Relaxed structures: Pnma NiGe(001) on Im-3m W(110)

4 cells of NiGe(001) on 10 of W(110), with [110] along [001]; the film is strained by +1.0% and −4.1% in the plane and +2.4% along its normal. The learned potential PET-MAD placed the film on the substrate, for up to three pairs of terminations. DFT then relaxed up to 6 Å on each side of the interface, with the rest of the substrate held and the rest of the film rigid, and the same atoms of each slab alone.

The interface (32 Ge, 32 Ni and 60 W atoms), relaxed in r2SCAN+rVV10:
124
Lattice="-3.6475 -5.1584 0 10.0307 -5.1584 0 0 0 38.4" pbc="T T F"
W 4.56 -9.024 7.451
W 0.913 -6.445 7.451
W 3.648 -6.445 7.451
W 6.384 -6.445 7.451
W -2.735 -3.866 7.451
W 0.001 -3.866 7.451
W 2.737 -3.866 7.451
W 5.472 -3.866 7.451
W -0.911 -1.287 7.451
W 1.825 -1.287 7.451
W 2.737 -7.736 9.602
W 5.473 -7.736 9.602
W -3.646 -5.157 9.602
W -0.911 -5.157 9.602
W 1.825 -5.157 9.602
W 4.561 -5.157 9.602
W 7.296 -5.157 9.602
W -1.823 -2.578 9.602
W 0.913 -2.578 9.602
W 3.649 -2.578 9.602
W 4.559 -9.027 11.83
W 0.912 -6.448 11.83
W 3.647 -6.448 11.83
W 6.383 -6.448 11.83
W -2.736 -3.869 11.83
W 0 -3.869 11.83
W 2.736 -3.869 11.83
W 5.471 -3.869 11.83
W -0.912 -1.29 11.83
W 1.824 -1.29 11.83
W 2.738 -7.737 14.069
W 5.473 -7.737 14.068
W -0.911 -5.162 14.076
W 1.825 -5.155 14.065
W 4.561 -5.156 14.068
W 7.3 -5.161 14.074
W -1.824 -2.584 14.072
W 0.911 -2.582 14.068
W 3.646 -2.577 14.063
W 0.001 -0.002 14.079
W 4.57 -9.011 16.304
W 0.91 -6.461 16.29
W 6.383 -6.455 16.297
W 3.645 -6.445 16.306
W -2.729 -3.88 16.318
W -0.003 -3.874 16.312
W 2.735 -3.863 16.292
W 5.477 -3.845 16.298
W -0.905 -1.33 16.317
W 1.819 -1.31 16.306
W 1.811 -5.203 18.411
W 7.333 -5.164 18.409
W 5.435 -7.713 18.535
W -0.923 -5.237 18.47
W 4.563 -5.149 18.462
W 3.702 -2.538 18.539
W -0.01 -0.095 18.48
W 2.767 -7.718 18.623
W 8.193 -7.708 18.604
W 0.958 -2.562 18.624
Ge 2.843 -4.147 20.423
Ge 6.158 -4.56 20.514
Ge -0.413 -3.901 20.507
Ge 6.357 -9.056 20.574
Ni 1 -5.847 20.801
Ni 8.193 -5.759 20.83
Ni 4.356 -5.96 20.905
Ni -2.224 -5.749 20.854
Ni 4.239 -8.365 21.253
Ni 4.632 -3.22 21.586
Ni 1.325 -3.138 21.795
Ni -2.026 -3.038 21.886
Ge 2.671 -6.834 22.225
Ge 6.203 -6.784 22.154
Ge 3.038 -1.585 22.26
Ge -0.268 -1.512 22.267
Ge 8.065 -4.681 23.126
Ge 4.554 -4.85 23.229
Ge -2.204 -4.788 23.298
Ge 1.173 -4.846 23.272
Ni 6.341 -3.262 23.915
Ni -0.4 -3.186 23.941
Ni 2.966 -3.231 23.923
Ni 6.223 -8.333 23.954
Ni 6.305 -5.787 24.477
Ni -0.364 -0.608 24.531
Ni -0.564 -5.823 24.577
Ni 2.836 -5.846 24.553
Ge 1.065 -7.387 25.241
Ge 4.51 -7.366 25.2
Ge 7.947 -7.339 25.227
Ge 1.304 -2.192 25.234
Ge 6.135 -9.353 26.194
Ge -0.476 -4.195 26.194
Ge 2.943 -4.195 26.194
Ge 6.363 -4.195 26.194
Ni -2.254 -5.74 26.893
Ni 1.165 -5.74 26.893
Ni 4.585 -5.74 26.893
Ni 8.005 -5.74 26.893
Ni 4.471 -8.337 27.495
Ni -2.14 -3.178 27.495
Ni 1.28 -3.178 27.495
Ni 4.699 -3.178 27.495
Ge 2.825 -6.795 28.147
Ge 6.245 -6.795 28.147
Ge -0.366 -1.636 28.147
Ge 3.053 -1.636 28.147
Ge -2.199 -4.767 29.21
Ge 1.221 -4.767 29.21
Ge 4.64 -4.767 29.21
Ge 8.06 -4.767 29.21
Ni 2.765 -8.4 29.812
Ni 6.184 -8.4 29.812
Ni -0.427 -3.241 29.812
Ni 2.993 -3.241 29.812
Ni -0.535 -5.866 30.359
Ni 2.884 -5.866 30.359
Ni 6.304 -5.866 30.359
Ni -0.307 -0.707 30.359
Ge 1.117 -7.336 30.973
Ge 4.536 -7.336 30.973
Ge 7.956 -7.336 30.973
Ge 1.345 -2.177 30.973

The strained slab of Pnma NiGe(001) alone (32 Ge and 32 Ni atoms), relaxed in r2SCAN+rVV10:
64
Lattice="-3.6475 -5.1584 0 10.0307 -5.1584 0 0 0 24" pbc="T T F"
Ge -0.529 -4.512 6.647
Ge 6.306 -4.518 6.641
Ge 6.135 -9.094 6.793
Ge 2.946 -3.934 6.79
Ni -2.434 -5.645 7.413
Ni 1.345 -5.632 7.375
Ni 4.402 -5.646 7.412
Ni 8.181 -5.634 7.374
Ni 4.223 -8.315 7.829
Ni 1.038 -3.155 7.838
Ni -1.94 -3.132 7.907
Ni 4.902 -3.133 7.904
Ge 6.239 -6.803 8.368
Ge 3.051 -1.644 8.367
Ge 2.824 -6.714 8.695
Ge -0.368 -1.555 8.693
Ge -2.199 -4.711 9.595
Ge 1.206 -4.686 9.58
Ge 4.64 -4.71 9.594
Ge 8.045 -4.684 9.577
Ni 6.194 -8.292 10.23
Ni 3.001 -3.134 10.229
Ni 2.749 -8.352 10.309
Ni -0.442 -3.192 10.308
Ni -0.546 -5.751 10.868
Ni 6.293 -5.75 10.867
Ni 2.863 -5.743 10.895
Ni -0.33 -0.584 10.894
Ge 1.08 -7.301 11.569
Ge 4.527 -7.298 11.554
Ge 7.92 -7.3 11.569
Ge 1.335 -2.139 11.554
Ge 6.134 -9.297 12.537
Ge -0.477 -4.138 12.537
Ge 2.943 -4.138 12.537
Ge 6.362 -4.138 12.537
Ni -2.255 -5.683 13.236
Ni 1.165 -5.683 13.236
Ni 4.585 -5.683 13.236
Ni 8.004 -5.683 13.236
Ni 4.471 -8.28 13.838
Ni -2.14 -3.122 13.838
Ni 1.279 -3.122 13.838
Ni 4.699 -3.122 13.838
Ge 2.825 -6.738 14.49
Ge 6.245 -6.738 14.49
Ge -0.367 -1.58 14.49
Ge 3.053 -1.58 14.49
Ge -2.199 -4.711 15.552
Ge 1.22 -4.711 15.552
Ge 4.64 -4.711 15.552
Ge 8.059 -4.711 15.552
Ni 2.764 -8.343 16.155
Ni 6.184 -8.343 16.155
Ni -0.427 -3.185 16.155
Ni 2.992 -3.185 16.155
Ni -0.535 -5.809 16.702
Ni 2.884 -5.809 16.702
Ni 6.304 -5.809 16.702
Ni -0.308 -0.651 16.702
Ge 1.116 -7.279 17.316
Ge 4.536 -7.279 17.316
Ge 7.955 -7.279 17.316
Ge 1.344 -2.121 17.316
